Relaxed structures: amorphous SiO2/HfO2 with an oxide layer of 75% Pm and 25% Sr

Each slab has the added oxide between SiO2 below and HfO2 above. Learned potentials melted, quenched and relaxed it. DFT then relaxed only its middle, for up to 12 steps.

A slab (Hf24O107Pm6Si24Sr2), relaxed in r2SCAN:
163
Lattice="10.5 0 0 0 10.5 0 0 0 29" pbc="T T F"
O 7.549 8.555 5.017
O 9.002 6.321 5.198
O 10.416 8.448 5.153
O 5.518 10.246 5.361
O 6.22 2.295 5.548
Si 8.935 7.883 5.558
O 3.552 1.296 5.658
O 8.865 1.651 5.741
O 2.024 6.709 5.81
O 2.268 9.375 5.77
O 0.997 1.225 5.887
Si 5.123 1.172 6.038
O 8.237 4.099 6.008
O 0.493 4.634 5.956
Si 1.264 8.144 6.057
Si 6.49 9.203 6.096
Si 9.44 5.14 6.226
Si 2.34 0.419 6.292
Si 7.66 2.62 6.26
Si 10.136 1.412 6.711
Si 1.809 5.321 6.677
O 3.163 4.462 6.979
O 5.609 8.139 6.951
O 7.305 10.165 7.144
O 8.773 8.165 7.166
O 9.89 0.076 7.59
O 0.75 8.021 7.606
O 5.156 1.197 7.676
O 10.246 2.674 7.74
O 9.471 5.821 7.704
O 2.434 0.303 7.902
O 7.465 2.416 7.864
Si 8.641 9.618 7.868
O 1.423 5.681 8.23
O 5.323 3.706 8.376
Si 4.047 4.688 8.371
O 4.529 6.225 8.382
Si 0.167 6.698 8.402
Si 5.025 7.752 8.427
Si 6.013 2.256 8.573
O 3.753 8.69 8.843
Si 2.699 9.931 9.246
Si 10.254 2.508 9.372
O 8.466 9.316 9.418
O 6.206 7.829 9.573
O 3.298 4.324 9.728
O 1.16 9.674 9.836
O 9.316 1.262 9.855
O 10.222 6.667 9.973
O 1.041 1.704 10.115
O 6.33 2.11 10.136
O 10.409 3.959 10.07
Si 7.189 8.908 10.334
O 3.392 0.313 10.421
Si 0.094 0.281 10.479
O 6.135 10.129 10.577
Si 10.123 5.36 10.986
Pm 2.303 3.308 11.288
Si 6.292 1.057 11.358
O 1.065 5.396 11.837
O 7.74 8.501 11.765
O 10.035 10.229 11.841
O 8.931 5.016 11.951
Si 3.581 0.427 12.068
O 4.922 1.388 12.165
O 7.515 1.022 12.397
O 2.424 1.363 12.719
Sr 5.257 7.709 12.687
O 3.753 9.508 12.772
Hf 8.447 9.94 13.217
O 2.647 4.179 13.365
Si 1.699 5.52 13.391
O 2.697 6.751 13.645
O 7.062 8.745 14.116
Pm 8.896 4.169 14.206
O 10.155 9.822 14.449
O 0.51 5.31 14.482
Sr 2.044 9.146 14.486
O 10.249 2.076 14.648
O 8.475 6.432 14.562
Pm 1.995 2.461 14.892
O 5.792 6.682 14.884
Si 7.254 7.4 15.044
O 8.102 0.534 15.169
Si 9.744 0.668 15.383
Pm 3.793 5.922 15.812
O 2.473 0.567 15.97
O 7.965 3.92 16.153
O 2.814 3.932 16.35
Pm 10.133 6.869 16.275
O 2.228 7.519 16.293
O 7.836 7.988 16.439
O 10.341 0.445 16.855
Pm 7.092 0.489 17.359
Hf 1.722 0.621 17.816
O 5.902 2.573 17.814
O 0.764 2.589 17.898
O 8.753 6.008 17.876
O 0.311 8.522 17.851
O 5.745 8.988 17.896
Hf 7.432 4.004 18.049
O 0.877 5.73 18.018
O 6.164 5.802 18.041
O 3.412 5.872 18.018
Hf 2.208 4.018 18.322
O 8.399 2.022 18.41
Hf 2.136 7.543 18.377
Hf 7.353 7.583 18.416
O 3.112 1.929 18.569
O 2.867 9.562 18.564
O 8.229 9.557 18.692
Hf 4.851 2.418 19.512
Hf 10.002 2.432 19.48
Hf 4.686 9.197 19.537
O 8.833 4.138 19.601
Hf 4.795 5.784 19.57
Hf 9.981 5.789 19.558
Hf 9.927 9.12 19.555
O 0.45 0.503 19.764
O 3.619 4.1 19.759
O 3.586 7.484 19.838
O 5.638 0.537 19.896
O 8.779 7.437 19.917
O 6.122 4.042 20.023
O 0.847 4.054 20.033
O 0.856 7.5 20.063
O 6.063 7.564 20.055
O 4.877 2.287 21.69
O 10.129 2.29 21.68
O 4.878 5.784 21.689
O 10.13 5.783 21.679
O 4.882 9.284 21.688
O 10.133 9.282 21.679
O 2.157 2.279 21.881
O 7.404 2.283 21.884
O 2.157 5.778 21.884
O 7.406 5.781 21.885
O 2.16 9.279 21.878
O 7.407 9.281 21.88
Hf 1.047 0.528 22.163
Hf 6.294 0.531 22.173
Hf 1.044 4.029 22.166
Hf 6.292 4.033 22.175
Hf 1.047 7.528 22.164
Hf 6.295 7.532 22.173
Hf 3.628 2.278 23.274
Hf 8.882 2.282 23.267
Hf 3.629 5.778 23.274
Hf 8.883 5.78 23.268
Hf 3.629 9.278 23.271
Hf 8.883 9.28 23.265
O 4.925 0.531 23.645
O 10.177 0.534 23.633
O 4.923 4.033 23.648
O 10.175 4.034 23.64
O 4.925 7.53 23.644
O 10.177 7.53 23.636
O 2.483 0.526 23.695
O 7.738 0.531 23.695
O 2.482 4.026 23.696
O 7.735 4.031 23.698
O 2.483 7.53 23.695
O 7.737 7.533 23.696

A slab (Hf24O107Pm6Si24Sr2), relaxed in r2SCAN:
163
Lattice="10.5 0 0 0 10.5 0 0 0 29" pbc="T T F"
O 5.884 4.93 5.126
O 6.747 2.186 5.212
O 7.482 9.965 5.278
O 4.007 6.961 5.411
O 6.456 7.503 5.424
O 4.28 2.982 5.575
O 2.08 8.963 5.619
O 2.395 1.121 5.694
O 1.597 6.34 5.748
Si 5.82 3.424 5.782
O 1.711 3.65 5.778
Si 5.43 6.338 5.854
Si 7.099 0.85 6.079
Si 2.645 7.499 6.1
O 8.898 7.745 6.137
Si 7.484 8.54 6.09
Si 2.865 2.581 6.215
O 9.919 5.189 6.197
Si 1.023 4.974 6.389
Si 1.762 10.338 6.449
O 0.201 0.15 6.778
O 5.765 0.5 6.978
Si 9.241 6.435 7.027
O 8.332 1.097 7.098
O 6.34 3.605 7.323
O 5.428 6.012 7.469
O 7.07 8.876 7.638
O 7.943 5.783 7.718
O 2.886 7.628 7.705
O 3.097 2.569 7.814
Si 9.657 0.679 7.909
O 2.472 10.2 7.893
O 1.308 4.886 7.991
Si 6.574 5.019 8.105
O 10.321 6.966 8.148
Si 6.027 9.979 8.229
Si 3.154 8.936 8.627
O 10.076 2.051 8.703
O 4.735 9.194 8.757
O 9.475 9.95 8.913
Si 0.404 5.696 9.029
Si 3.247 2.719 9.424
O 6.614 0.286 9.492
O 9.848 4.561 9.624
O 6.457 4.929 9.718
O 3.33 4.327 9.792
Si 9.582 2.97 9.936
O 4.448 1.96 10.14
O 1.913 2.13 10.134
O 1.394 6.244 10.149
O 8.066 2.421 10.218
O 2.633 8.842 10.159
Si 9.737 9.685 10.495
Si 7.382 0.991 10.708
Si 2.747 5.499 10.697
O 0.548 0.02 10.93
O 3.856 6.688 10.927
O 9.792 8.148 10.867
O 8.48 10.415 11.236
Si 6.713 5.143 11.316
Si 1.106 1.467 11.365
O 10.312 2.549 11.378
Si 3.452 8.227 11.415
O 8.201 4.669 11.783
O 6.712 6.671 11.866
O 4.663 9.186 11.911
O 6.649 1.365 12.091
O 2.142 4.974 12.117
Pm 4.361 1.168 12.193
O 5.658 4.257 12.208
Pm 9.091 6.777 12.365
O 1.984 1.304 12.69
O 2.694 7.949 12.834
Pm 8.522 2.8 13.161
Hf 2.041 6.208 13.593
Pm 5.598 7.794 13.558
O 9.558 0.79 13.668
Si 4.989 4.181 13.702
O 4.248 2.774 13.837
O 4.167 5.611 13.948
O 8.01 8.178 13.947
O 0.241 6.972 13.99
O 9.868 4.322 14.216
Hf 8.12 10.306 14.535
O 6.006 9.76 14.754
O 7.418 1.704 14.901
Sr 1.095 0.728 15.046
O 6.065 4.231 14.962
O 1.913 4.903 15.157
Si 0.365 4.404 15.467
Pm 9.169 7.494 15.816
O 4.615 7.575 15.754
O 9.298 9.71 15.988
O 0.458 2.944 16.188
Hf 6.375 2.65 16.305
Pm 3.896 5.44 16.43
O 10.416 5.609 16.498
Hf 5.195 9.285 16.517
O 3.487 10.319 16.647
O 7.093 7.73 17.148
O 6.303 0.641 17.228
O 7.721 3.56 17.319
O 4.772 3.413 17.361
O 2.406 7.043 17.591
O 1.181 0.721 17.699
O 2.29 4.171 17.92
Hf 0.761 2.691 18.212
Hf 0.697 6.09 18.337
O 9.645 7.478 18.39
Hf 2.915 0.168 18.553
O 4.685 9.155 18.698
O 10.19 4.446 18.82
O 4.475 5.651 18.869
Hf 7.716 7.378 18.928
O 9.594 1.994 19.023
O 4.409 1.475 19.12
Hf 3.801 3.598 19.098
Sr 9.961 10.128 19.139
Hf 6.094 0.415 19.193
Hf 8.363 3.618 19.152
Hf 3.462 7.328 19.27
O 2.172 2.189 19.624
O 7.525 5.517 19.637
O 2.128 9.088 19.608
O 7.408 9.247 19.645
O 7.083 2.073 19.714
O 2.033 5.901 19.811
O 5.789 0.35 21.326
O 0.538 0.352 21.323
O 0.534 3.84 21.334
O 5.785 3.839 21.328
O 0.536 7.338 21.323
O 5.787 7.34 21.321
O 3.062 0.343 21.514
O 8.312 0.346 21.522
O 3.059 3.839 21.528
O 8.31 3.843 21.531
O 3.058 7.336 21.512
O 8.309 7.344 21.519
Hf 1.942 2.09 21.814
Hf 7.194 2.094 21.816
Hf 1.942 5.587 21.813
Hf 7.194 5.592 21.81
Hf 1.947 9.09 21.801
Hf 7.197 9.094 21.809
Hf 4.528 0.339 22.905
Hf 9.782 0.344 22.908
Hf 4.53 3.837 22.91
Hf 9.778 3.842 22.917
Hf 4.527 7.337 22.9
Hf 9.778 7.343 22.906
O 0.57 2.089 23.287
O 3.379 2.085 23.339
O 5.818 2.091 23.285
O 8.63 2.092 23.344
O 0.569 5.594 23.284
O 3.38 5.592 23.336
O 5.818 5.591 23.277
O 8.629 5.598 23.338
O 0.57 9.094 23.268
O 3.379 9.087 23.326
O 5.818 9.091 23.272
O 8.631 9.093 23.337

A slab (Hf24O107Pm6Si24Sr2), relaxed in r2SCAN:
163
Lattice="10.5 0 0 0 10.5 0 0 0 29" pbc="T T F"
O 0.84 8.941 5.247
O 9.098 7.178 5.489
O 3.725 9.862 5.51
O 5.346 7.885 5.566
O 6.382 10.398 5.7
O 1.665 0.791 5.813
O 8.989 4.465 5.751
O 8.192 1.866 5.906
O 4.191 5.452 5.942
O 2.261 3.598 5.978
O 6.791 5.821 5.966
Si 9.937 8.491 6.026
Si 2.143 9.735 5.951
Si 5.168 9.394 6.133
O 8.937 9.77 6.115
Si 8.383 5.905 6.236
Si 7.77 0.373 6.414
Si 5.375 6.476 6.364
Si 1.586 2.216 6.576
Si 9.028 3.075 6.603
O 0.037 2.566 6.782
Si 2.922 4.879 6.77
O 1.899 6.135 7.009
O 2.336 8.826 7.312
O 10.449 7.977 7.48
Si 1.474 7.513 7.788
O 5.347 9.317 7.762
O 8.534 5.994 7.861
O 7.542 0.557 8.01
O 2.355 1.893 7.962
O 5.153 6.781 7.961
O 8.458 3.424 8.101
O 3.437 4.273 8.2
Si 5.214 8.133 8.877
Si 2.932 2.97 9.015
Si 8.52 4.809 8.971
O 1.78 7.211 9.355
Si 7.947 0.764 9.562
O 4.222 2.15 9.657
O 3.852 8.582 9.673
O 9.565 0.922 9.78
O 9.868 4.76 9.895
O 7.346 5.18 10.008
O 6.303 7.855 9.974
O 1.029 9.502 9.969
O 6.933 1.933 10.102
O 2.045 3.57 10.242
Si 2.309 8.509 10.3
O 7.687 9.919 10.423
Si 0.211 0.188 10.724
Si 5.443 2.198 10.743
O 1.47 1.178 10.938
Si 7.125 8.61 11.129
O 5.216 3.682 11.357
Si 1.579 2.642 11.54
Si 10.082 4.624 11.508
Sr 2.847 5.833 11.525
Si 7.583 5.89 11.461
O 8.178 7.414 11.479
O 2.462 8.176 11.828
O 5.336 1.085 11.942
O 0.034 3.106 11.912
O 8.663 4.957 12.244
O 0.595 5.636 12.187
O 6.193 5.887 12.234
O 10.078 10.344 12.166
O 6.221 9.048 12.406
O 2.485 2.832 12.794
Si 5.529 4.484 12.761
Si 6.131 0.114 13.004
O 7.708 0.459 13.205
O 4.146 5.046 13.369
Si 9.198 10.301 13.57
O 6.377 3.526 13.688
O 9.044 8.77 14.045
Pm 10.117 6.417 14.213
O 5.313 0.039 14.375
O 9.805 0.718 14.742
Pm 4.014 2.353 14.657
Pm 0.75 2.604 14.665
O 7.815 6.421 14.741
O 1.862 6.851 14.663
Sr 2.888 9.162 14.715
O 2.338 0.978 14.924
Hf 3.361 5.664 15.23
O 2.391 3.962 15.255
O 9.835 4.397 15.348
Pm 6.957 8.354 15.258
Pm 7.337 4.451 15.62
O 4.695 7.407 15.558
O 4.941 4.186 15.785
O 8.507 2.674 17.083
O 8.499 8.866 17.058
Pm 9.868 0.466 17.151
O 0.701 2.454 17.181
O 3.49 2.183 17.319
O 3.444 5.77 17.326
O 0.689 9.031 17.313
O 3.44 9.338 17.303
O 5.948 9.277 17.319
O 5.933 2.19 17.441
O 8.684 5.833 17.363
O 0.689 5.881 17.426
O 6.045 5.753 17.459
Hf 9.942 4.11 17.59
Hf 4.631 7.54 17.662
Hf 4.626 0.502 17.847
Hf 4.663 3.941 17.768
Hf 9.894 7.491 17.852
O 8.354 0.506 18.818
Hf 1.977 2.251 18.831
Hf 7.389 2.315 18.849
Hf 2.048 5.766 18.924
Hf 2.001 9.295 18.873
Hf 7.306 9.252 18.878
Hf 7.358 5.782 18.974
O 3.144 4 19.119
O 3.158 7.533 19.082
O 0.696 0.536 19.226
O 3.191 0.524 19.216
O 8.507 4.05 19.157
O 0.664 4.011 19.312
O 5.916 7.556 19.32
O 8.478 7.561 19.291
O 5.901 0.432 19.39
O 5.964 4.001 19.362
O 0.673 7.535 19.427
O 1.821 2.266 21.032
O 7.069 2.277 21.023
O 1.823 5.772 21.03
O 7.072 5.763 21.023
O 1.819 9.268 21.031
O 7.067 9.265 21.022
O 4.543 2.27 21.218
O 9.795 2.27 21.217
O 4.546 5.769 21.216
O 9.798 5.771 21.222
O 4.541 9.27 21.218
O 9.793 9.27 21.217
Hf 0.412 0.52 21.513
Hf 5.659 0.52 21.506
Hf 0.415 4.02 21.514
Hf 5.666 4.02 21.509
Hf 0.414 7.521 21.515
Hf 5.661 7.52 21.505
Hf 3.08 2.268 22.613
Hf 8.327 2.269 22.607
Hf 3.083 5.768 22.611
Hf 8.327 5.767 22.609
Hf 3.077 9.268 22.614
Hf 8.325 9.268 22.606
O 1.786 0.518 22.985
O 4.229 0.519 23.038
O 7.035 0.521 22.971
O 9.476 0.519 23.035
O 1.791 4.021 22.983
O 4.233 4.019 23.036
O 7.038 4.021 22.984
O 9.48 4.018 23.037
O 1.789 7.521 22.987
O 4.231 7.518 23.035
O 7.037 7.517 22.975
O 9.477 7.521 23.039

A slab (Hf24O107Pm6Si24Sr2), relaxed in r2SCAN:
163
Lattice="10.5 0 0 0 10.5 0 0 0 29" pbc="T T F"
O 9.739 0.756 5.005
O 1.187 9.284 5.134
O 9.006 8.667 5.333
O 8.738 3.546 5.432
O 8.251 6.157 5.416
Si 10.173 9.781 5.591
O 3.973 8.956 5.734
O 6.047 0.08 5.85
O 2.245 6.961 5.791
Si 9.345 2.083 5.915
O 5.645 2.652 5.941
O 3.972 4.904 5.941
O 6.487 8.022 6.003
Si 2.411 8.58 6.006
Si 8.047 7.609 6.13
Si 8.325 4.835 6.353
Si 5.438 9.182 6.409
O 3.032 2.526 6.459
O 0.265 2.458 6.581
Si 4.377 3.445 6.573
Si 6.451 1.424 6.653
Si 2.793 5.747 6.72
O 8.058 1.578 6.776
Si 1.647 2.975 7.214
O 1.712 4.614 7.192
O 6.914 4.845 7.2
O 10.213 9.863 7.212
O 9.506 5.06 7.466
O 2.159 9.079 7.542
O 8.411 7.379 7.739
O 3.34 6.514 8.032
O 4.755 3.789 8.133
O 0.404 7.352 8.135
O 5.422 9.258 8.052
O 5.941 1.275 8.186
Si 0.667 8.96 8.156
Si 9.608 6.411 8.364
O 1.731 2.239 8.643
Si 6.05 4.673 8.581
Si 5.897 10.43 9.107
O 5.535 6.048 9.323
Si 3.972 6.589 9.503
O 7.23 4.069 9.566
O 0.442 9.283 9.704
O 9.122 5.972 9.848
O 9.998 3.475 9.886
O 7.121 9.907 9.936
O 4.564 0.203 10.026
Si 0.864 2.561 10.04
O 3.902 8.112 9.976
Si 8.677 4.397 10.31
O 0.38 1.152 10.633
O 3.298 5.7 10.662
Si 3.9 9.496 10.819
Sr 7.275 7.784 10.86
Si 0.868 10.169 10.972
O 1.878 3.132 11.167
O 2.427 9.941 11.25
O 8.379 4.479 11.866
O 1.05 5.805 12.118
O 4.835 9.122 12.088
Si 2.623 5.808 12.162
O 0.172 9.778 12.36
Si 2.357 2.979 12.727
O 8.501 8.23 12.868
O 3.203 4.434 12.994
O 5.956 6.873 12.97
O 3.315 7.074 12.958
O 3.197 1.71 13.17
Si 4.723 7.888 13.167
Si 9.392 9.475 13.303
O 8.485 0.316 13.408
Pm 10.036 4.805 13.514
O 1.11 3.057 13.789
Pm 6.346 4.587 13.782
O 7.021 2.438 14.012
O 8.095 5.584 14.547
O 4.856 8.744 14.535
Si 7.999 1.316 14.637
Sr 4.832 0.811 14.657
O 10.037 9.154 14.775
Pm 1.12 0.769 14.968
O 0.814 5.855 14.959
Pm 7.654 7.706 15.061
O 9.403 1.737 15.383
O 2.26 9.1 15.364
O 7.109 0.487 15.725
Pm 2.791 4.355 15.661
O 5.071 4.602 15.67
Hf 0.826 7.658 15.775
O 2.717 1.903 16.159
O 5.787 7.117 16.199
O 2.721 6.628 16.293
Hf 3.981 8.203 16.345
O 9.357 7.226 16.526
O 0.725 0.291 17.227
O 4.173 10.083 17.183
Pm 8.989 0.776 17.563
Hf 5.621 5.677 17.568
O 7.553 4.626 17.713
O 1.197 7.972 17.744
O 7.396 9.575 17.825
O 3.719 4.662 17.888
Hf 2.508 0.834 18.006
O 0.51 5.205 18.055
Hf 9.024 6.106 18.133
O 4.269 7.204 18.221
Hf 5.794 0.298 18.263
O 7.022 1.839 18.474
Hf 2.401 6.405 18.534
O 7.104 6.894 18.64
O 4.338 1.685 18.79
O 1.947 2.555 18.907
O 9.464 2.562 18.912
Hf 7.6 3.495 19.385
O 9.456 7.55 19.424
Hf 3.826 3.467 19.505
Hf 0.439 3.764 19.472
Hf 7.676 8.621 19.546
Hf 0.651 8.838 19.523
O 5.692 4.409 19.693
O 2.035 10.318 19.74
O 9.271 10.036 19.834
O 2.273 4.818 20.007
O 9.137 4.858 19.952
O 5.945 9.928 19.955
O 1.952 7.457 20.071
O 0.453 3.632 21.6
O 3.978 3.632 21.603
O 7.466 3.63 21.606
O 0.468 8.882 21.599
O 3.987 8.884 21.596
O 7.477 8.881 21.601
O 0.468 0.91 21.791
O 3.973 0.911 21.79
O 7.471 0.911 21.798
O 0.47 6.158 21.798
O 3.975 6.159 21.799
O 7.471 6.16 21.804
Hf 5.723 5.046 22.092
Hf 9.217 5.045 22.089
Hf 2.22 5.051 22.083
Hf 2.222 10.301 22.076
Hf 5.724 10.297 22.08
Hf 9.219 10.296 22.082
Hf 0.465 2.383 23.183
Hf 3.97 2.382 23.184
Hf 7.467 2.383 23.191
Hf 0.474 7.635 23.184
Hf 3.978 7.637 23.184
Hf 7.476 7.637 23.191
O 2.228 8.935 23.547
O 2.218 1.242 23.601
O 5.715 1.237 23.607
O 9.22 1.237 23.609
O 2.212 3.682 23.55
O 5.717 3.679 23.569
O 9.211 3.68 23.567
O 2.224 6.495 23.607
O 5.723 6.491 23.616
O 9.226 6.489 23.613
O 5.728 8.933 23.559
O 9.224 8.932 23.561

A slab (Hf24O107Pm6Si24Sr2), relaxed in r2SCAN:
163
Lattice="10.5 0 0 0 10.5 0 0 0 29" pbc="T T F"
O 0.157 7.94 5.146
O 8.508 2.124 5.178
O 2.84 7.321 5.228
O 8 7.351 5.189
O 0.565 1.267 5.333
O 2.162 9.77 5.342
O 5.884 2.443 5.418
O 5.411 6.386 5.393
O 3.276 1.653 5.549
O 7.429 4.682 5.546
O 9.048 9.944 5.544
Si 1.643 8.293 5.725
Si 9.534 1 5.811
Si 9.2 8.319 5.795
Si 7.337 3.072 5.852
Si 6.974 6.236 5.865
Si 1.981 0.748 5.958
Si 3.934 6.487 6.088
O 3.195 5.057 6.313
Si 4.66 1.943 6.367
O 4.979 0.571 7.183
O 1.437 8.235 7.322
O 9.583 1.3 7.415
O 9.196 7.953 7.398
O 7.467 2.858 7.46
O 4.41 3.12 7.457
O 7.012 6.582 7.466
O 4.149 7.168 7.529
O 1.915 0.639 7.603
Si 3.121 4.091 7.601
O 1.792 3.168 7.733
O 7.395 0.229 8.03
Si 8.22 1.629 8.218
Si 5.835 0.018 8.436
Si 8.152 7.243 8.426
O 5.598 8.932 8.522
Si 1.863 1.843 8.695
Si 4.264 8.111 8.802
Si 1.519 8.874 8.801
O 3.243 4.961 8.934
O 3.1 9.213 8.967
O 8.702 5.962 9.262
O 7.842 8.375 9.513
O 0.58 10.072 9.472
O 8.588 2.004 9.739
O 5.569 0.554 9.947
O 1.088 7.859 10.025
O 2.255 1.931 10.148
O 4.173 7.182 10.131
Si 3.659 5.617 10.337
Si 8.74 5.601 10.856
Si 0.523 9.168 10.925
O 4.908 4.891 11.028
Si 8.06 8.397 11.109
O 8.114 4.147 11.18
Si 8.364 2.516 11.321
O 2.392 5.691 11.323
O 10.272 5.685 11.28
Si 6.132 0.37 11.493
O 9.52 8.986 11.487
O 7.933 6.848 11.616
O 6.989 9.455 11.694
O 6.998 1.713 11.771
O 1.546 9.678 12.01
Si 1.038 5.621 12.297
Sr 1.474 1.974 12.379
O 9.513 2.17 12.359
Si 4.65 4.644 12.647
O 5.054 0.227 12.664
O 3.547 3.446 12.666
Pm 3.07 7.987 12.842
O 0.835 4.275 13.131
O 1.181 6.94 13.2
O 4.436 6.111 13.347
O 5.914 4.005 13.463
Pm 4.638 2.063 14.019
O 2.601 0.932 14.18
O 3.784 8.765 14.817
Pm 9.991 3.871 14.897
Sr 6.037 9.508 15.025
O 3.769 4.147 15.379
Pm 5.988 5.255 15.362
Pm 9.627 0.048 15.461
O 7.552 1.065 15.53
O 7.156 7.35 15.588
O 0.322 1.936 15.671
O 7.786 3.888 15.656
O 0.929 9.246 15.704
Hf 2.706 10.214 15.65
O 1.097 5.22 15.877
O 4.506 0.849 16.031
Si 2.583 4.714 16.261
Hf 7.67 2.375 17.015
O 3.096 5.972 17.22
O 5.691 3.557 17.311
Pm 0.702 7.436 17.256
O 9.197 8.934 17.264
O 2.353 0.877 17.479
O 2.387 3.522 17.465
O 9.656 3.523 17.475
Hf 7.65 7.587 17.496
O 9.326 1.013 17.585
O 2.776 8.678 17.58
O 5.853 8.833 17.569
Hf 4.306 1.912 17.738
Hf 0.626 2.061 17.81
O 6.105 6.188 17.863
O 9.065 6.238 17.905
O 6.211 1.256 17.968
Hf 4.359 7.435 18.109
O 0.9 5.838 19.018
Hf 5.818 4.569 19.079
Hf 9.63 4.711 19.063
Hf 2.38 9.96 19.135
Hf 9.388 10.013 19.124
O 4.179 0.555 19.238
Hf 2.512 4.749 19.196
Hf 6.105 10.138 19.207
O 0.658 0.638 19.298
O 7.705 3.826 19.382
O 0.704 8.614 19.443
O 0.77 3.324 19.549
O 4.205 3.291 19.509
O 4.18 5.896 19.502
O 7.689 8.483 19.491
O 7.819 0.529 19.7
O 4.23 8.583 19.68
O 2.475 4.454 21.236
O 5.972 4.46 21.233
O 9.473 4.454 21.231
O 2.476 9.702 21.235
O 5.973 9.709 21.231
O 9.47 9.705 21.232
O 2.473 1.925 21.427
O 5.972 1.932 21.425
O 9.474 1.928 21.427
O 2.473 7.175 21.429
O 5.973 7.182 21.432
O 9.473 7.177 21.422
Hf 0.724 3.042 21.717
Hf 4.222 3.045 21.717
Hf 7.723 3.046 21.714
Hf 0.723 8.291 21.714
Hf 4.221 8.294 21.719
Hf 7.724 8.296 21.715
Hf 2.472 0.455 22.819
Hf 5.972 0.459 22.815
Hf 9.471 0.456 22.817
Hf 2.472 5.705 22.82
Hf 5.972 5.709 22.82
Hf 9.472 5.708 22.814
O 0.722 1.603 23.246
O 4.222 1.605 23.243
O 7.721 1.606 23.24
O 0.723 4.412 23.188
O 4.224 4.413 23.192
O 7.723 4.414 23.188
O 0.72 6.854 23.243
O 4.221 6.854 23.247
O 7.726 6.856 23.242
O 0.721 9.661 23.186
O 4.224 9.663 23.192
O 7.723 9.664 23.19

A slab (Hf24O107Pm6Si24Sr2), relaxed in r2SCAN:
163
Lattice="10.5 0 0 0 10.5 0 0 0 30" pbc="T T F"
O 2.934 7.616 5.403
O 2.021 5.082 5.557
O 2.283 10.496 5.771
O 10.009 3.853 5.922
O 4.697 5.555 5.961
Si 3.159 6.142 6.087
O 1.854 2.555 6.176
O 7.084 4.106 6.177
Si 2.674 8.983 6.285
Si 1.091 3.98 6.355
O 6.705 0.15 6.535
O 4.266 1.364 6.743
O 9.384 10.019 6.732
Si 2.622 1.268 6.755
Si 8.585 3.684 6.768
Si 6.032 5.204 6.851
O 4.204 9.258 6.862
Si 5.177 0.056 7.142
O 8.49 2.088 7.112
O 6.965 6.523 7.105
O 1.292 8.655 7.116
Si 8.154 0.487 7.263
O 9.471 7.399 7.335
Si 10.236 8.835 7.528
O 2.877 6.383 7.674
O 1.141 4.42 7.921
O 8.774 4.814 7.949
Si 8.352 6.4 7.967
O 2.164 1.002 8.315
O 5.543 4.683 8.325
Si 2.068 5.465 8.738
O 5.476 10.496 8.705
O 8.065 0.122 8.841
O 10.206 9.215 9.108
O 9.994 1.562 9.562
O 3.228 4.743 9.619
O 8.373 6.58 9.589
Si 9.414 0.006 9.734
O 1.111 6.331 9.712
Si 4.841 4.771 9.777
Si 2.218 1.135 9.979
Si 5.118 10.441 10.232
O 3.635 0.473 10.445
O 9.755 4.235 10.425
O 7.754 2.515 10.5
O 5.213 6.172 10.544
Si 9.353 2.681 10.571
O 2 2.549 10.657
O 5.269 3.484 10.669
O 3.069 7.656 10.704
O 1.264 0.066 10.791
Si 8.756 5.54 10.804
O 5.302 8.94 10.854
Si 1.607 7.021 11.106
O 5.952 0.916 11.236
Si 4.574 7.509 11.255
O 8.945 10.33 11.283
Si 6.394 2.516 11.382
O 7.449 4.988 11.493
O 0.705 8.258 11.619
O 9.639 6.313 11.932
O 9.878 2.186 12.064
Si 1.331 9.651 12.141
O 1.806 5.979 12.301
Pm 1.616 3.728 12.532
Si 9.426 0.684 12.581
O 4.787 7.314 12.844
O 6.468 2.824 12.954
O 2.609 9.365 13.027
Pm 6.096 5.273 13.19
Sr 4.797 10.161 13.222
O 0.26 10.417 13.164
O 3.685 4.462 13.428
Si 9.671 5.965 13.521
O 8.509 0.761 13.862
O 10.291 4.507 13.851
O 8.125 6.186 14.055
Sr 2.584 7.211 14.355
O 3.977 1.621 14.48
O 10.42 6.993 14.591
O 1.729 2.719 14.902
O 6.202 10.213 15.014
Pm 6.894 1.861 15.229
Hf 3.828 3.794 15.199
O 5.758 4.136 15.326
Si 2.667 1.43 15.436
Pm 10.075 0.24 15.61
O 1.832 0.127 15.719
Hf 8.739 7.056 15.909
O 6.759 7.323 16.142
O 9.011 2.151 16.189
O 3.127 5.387 16.158
Pm 10.393 3.908 16.285
O 9.104 8.963 16.415
O 8.62 5.251 16.605
O 4.162 9.043 16.578
Hf 6.128 9.184 16.652
O 3.36 2.174 16.787
O 7.453 0.194 17.254
Pm 6.507 5.067 17.41
O 6.682 2.81 17.617
O 1.406 4.215 18.003
O 1.786 7.41 18.089
O 9.927 0.504 18.175
Hf 2.974 5.542 18.216
Hf 8.249 1.866 18.325
O 9.48 7.338 18.292
Hf 3.133 8.919 18.275
O 9.478 3.482 18.436
O 4.499 6.99 18.353
Hf 8.754 9.245 18.44
O 2.132 0.155 18.621
O 6.86 8.492 18.649
Hf 3.549 1.661 18.722
O 4.342 4.153 18.853
O 4.74 0.024 19.01
O 6.64 5.527 19.674
Hf 0.454 7.179 19.738
O 7.649 0.436 19.842
Hf 0.438 3.911 19.789
Hf 5.716 7.407 19.905
O 10.353 9.107 19.873
Hf 0.496 0.533 19.971
O 1.994 2.251 20.005
O 2.019 5.637 20.026
O 3.177 8.543 20.221
O 4.591 2.126 20.412
O 9.855 5.56 20.369
O 9.894 2.176 20.462
Hf 5.47 4.125 20.7
Hf 5.83 0.535 20.891
O 6.863 2.694 21.156
O 4.709 6.116 21.165
O 7.285 7.466 21.371
O 1.713 0.207 21.668
O 5.241 8.899 21.669
O 9.724 0.182 21.791
O 1.349 4.063 21.793
O 1.567 7.323 21.807
Hf 2.925 2.071 21.93
Hf 8.564 5.751 22.047
O 9.61 7.541 22.045
Hf 8.531 1.928 22.082
O 3.973 3.889 22.082
Hf 2.868 5.683 22.107
Hf 3.156 9.107 22.116
O 9.219 3.846 22.286
O 4.152 0.531 22.354
O 7.223 0.344 22.45
Hf 8.226 9.05 22.452
O 6.655 5.263 22.827
Hf 5.781 7.127 22.906
O 3.786 7.274 23.168
Hf 0.532 0.28 23.38
Hf 0.356 3.895 23.487
Hf 0.47 7.433 23.506
O 1.744 2.112 23.592
O 1.825 9.159 23.746
O 9.74 1.93 23.774
O 1.736 5.538 23.815
O 9.76 5.721 23.827
O 7.057 8.254 23.857
O 9.798 9.191 23.931
